Relaxed structures from a DFT study of a vacancy of O next to a vacancy of O in HfSiO4 (I41/amd)

They can include metastable forms, forms that only their symmetry keeps from distorting, and reference structures, such as a clean host or a free molecule. Many lattices were held, and may come from another functional. Learned potentials proposed many of the starting structures, and made any amorphous part.

A supercell with the defect (30 Hf, 118 O and 30 Si atoms, charge +1, net moment 1 μB), relaxed in HSE06:
178
Lattice="9.8718 3.2906 8.9562 3.2906 -9.8718 -8.9562 -3.2906 9.8718 -8.9562" pbc="T T T"
O -0.004 0.431 -16.759
Si 0 1.645 -15.678
O 1.215 -1.643 -15.264
O 1.213 1.647 -14.596
Hf 3.278 1.647 -14.181
O 3.287 -0.427 -13.763
O -0.003 3.719 -13.101
Si 3.298 -1.644 -12.69
Hf 0 1.645 -12.687
O 2.078 -4.934 -12.279
O 4.514 1.644 -12.276
O 2.082 1.65 -12.279
O 2.097 -1.644 -11.595
O 4.55 -1.644 -11.648
Si 3.292 -4.933 -11.198
Si 3.294 1.646 -11.196
Hf 0 4.929 -11.197
O 6.582 0.438 -10.881
O 0.002 0.433 -10.784
O -0.002 2.858 -10.784
O 6.583 2.868 -10.797
O 3.291 -6.147 -10.118
O 3.295 -3.714 -10.123
O 3.296 0.426 -10.122
O 3.294 2.857 -10.11
Hf 3.291 -8.227 -9.703
Hf 3.277 -1.645 -9.695
Si 0 1.645 -9.701
Si 6.582 1.631 -9.736
Hf 3.288 4.94 -9.703
O 1.212 -1.641 -9.285
O 5.373 -1.645 -9.293
O -1.212 4.932 -9.285
O 1.216 4.932 -9.29
O 5.366 4.942 -9.291
O 5.369 -4.907 -8.654
O 5.37 1.617 -8.654
O 7.794 1.617 -8.654
O 1.215 1.643 -8.621
O -1.211 8.218 -8.619
Hf 3.286 -4.936 -8.216
Si 6.581 -1.645 -8.197
Hf 3.292 1.645 -8.216
Si 0.006 4.935 -8.206
Si 6.578 4.937 -8.208
O 3.294 -7.013 -7.803
O 3.292 -2.858 -7.803
O 3.293 -0.434 -7.801
O 3.295 3.725 -7.778
O 3.29 6.156 -7.791
O 6.581 -2.859 -7.127
O 6.581 -0.431 -7.127
O 0.012 3.724 -7.122
O 6.571 3.717 -7.135
O 0.007 6.148 -7.123
O 6.576 6.146 -7.122
Hf 6.577 -4.931 -6.726
Si 3.294 -1.648 -6.717
Hf 0 1.645 -6.715
Hf 6.586 1.64 -6.726
Si 3.292 4.951 -6.711
Hf 0.006 8.226 -6.706
O 2.076 -4.938 -6.308
O 4.505 -4.94 -6.315
O 2.078 1.63 -6.305
O 4.508 1.633 -6.315
O 8.658 1.649 -6.315
O 2.083 8.228 -6.248
O 4.498 8.225 -6.248
O 4.506 -1.65 -5.635
O 2.079 -1.648 -5.638
O 8.656 -1.64 -5.635
O 8.659 4.934 -5.639
O 2.091 4.97 -5.606
O 4.492 4.97 -5.606
Si 3.29 -4.941 -5.229
Hf 6.581 -1.645 -5.214
Si 3.296 1.609 -5.236
Si 9.872 1.651 -5.23
Hf -0.012 4.937 -5.224
Hf 6.593 4.934 -5.224
Si 3.29 8.227 -5.115
O 6.589 -6.15 -4.816
O 6.58 -3.724 -4.815
O -0.01 0.43 -4.81
O 6.583 0.434 -4.815
O 0.01 2.86 -4.81
O 6.573 2.86 -4.816
O -0.004 7.011 -4.809
O 6.585 7.008 -4.807
O 3.295 2.829 -4.15
O 3.289 -3.73 -4.144
O 9.866 -3.705 -4.14
O 3.296 0.414 -4.139
O 9.873 0.44 -4.144
O 9.875 2.862 -4.145
Si 6.582 -4.937 -3.733
Hf 3.295 -1.662 -3.728
Hf 9.867 -1.628 -3.728
Si 0 1.645 -3.73
Si 6.58 1.646 -3.733
Hf 3.29 4.821 -3.742
Si 6.573 8.225 -3.734
O 1.212 -1.647 -3.322
O 5.369 -1.649 -3.315
O 7.794 -1.641 -3.314
O 1.222 4.941 -3.322
O 5.357 4.937 -3.32
O 7.79 4.931 -3.323
O 5.368 -4.94 -2.651
O 7.797 -4.935 -2.651
O 1.217 1.641 -2.651
O 5.365 1.645 -2.651
O 7.794 1.65 -2.651
O 5.321 8.226 -2.692
O 7.775 8.225 -2.639
Hf 9.87 -4.901 -2.224
Si 6.581 -1.645 -2.229
Hf 3.293 1.611 -2.224
Hf 9.872 1.652 -2.241
Si 6.578 4.935 -2.24
Hf 3.29 8.227 -2.183
O 3.29 6.143 -1.926
O 3.296 -2.869 -1.821
O 9.865 -2.845 -1.819
O 3.298 -0.446 -1.819
O 9.866 -0.421 -1.821
O 3.289 3.714 -1.841
O 6.578 3.724 -1.154
O 6.576 6.155 -1.166
O 6.577 10.295 -1.167
O 6.583 -2.859 -1.149
O 6.58 -0.431 -1.149
Si 3.289 4.951 -0.779
Si 3.298 -1.659 -0.735
Si 9.864 -1.631 -0.735
Hf 6.584 1.641 -0.747
Hf 6.595 8.226 -0.738
O 11.082 -4.929 -0.334
O 2.08 1.639 -0.335
O 4.506 1.639 -0.335
O 8.656 1.649 -0.334
O 4.498 8.226 -0.337
O 11.083 -1.637 0.337
O 8.657 4.938 0.336
O 4.501 4.964 0.302
O 4.509 -1.651 0.354
O 8.653 -1.64 0.354
Si 3.293 1.644 0.749
Si 9.866 1.646 0.75
Hf 6.58 4.936 0.74
Hf 6.585 11.517 0.74
Hf 6.581 -1.645 0.775
O 6.582 0.425 1.165
O 6.577 2.856 1.178
O 6.579 7.015 1.155
O 6.58 9.439 1.153
O 3.296 0.435 1.834
O 9.865 0.434 1.833
O 3.3 2.864 1.821
O 9.86 2.858 1.834
Si 6.58 1.631 2.245
Si 6.578 8.229 2.239
Hf 9.866 -1.645 2.25
O 5.364 4.948 2.641
O 7.794 4.952 2.652
O 5.38 1.612 3.35
O 7.78 1.612 3.35
O 7.792 8.229 3.319
Hf 9.884 1.644 3.732
Si 6.576 4.972 3.72
O 9.875 -0.43 4.147
O 6.577 3.752 4.806
Hf 6.581 1.759 5.214
O 8.649 1.64 5.634
O 8.655 4.94 6.305
Si 9.87 1.642 6.714
O 9.871 2.856 7.794
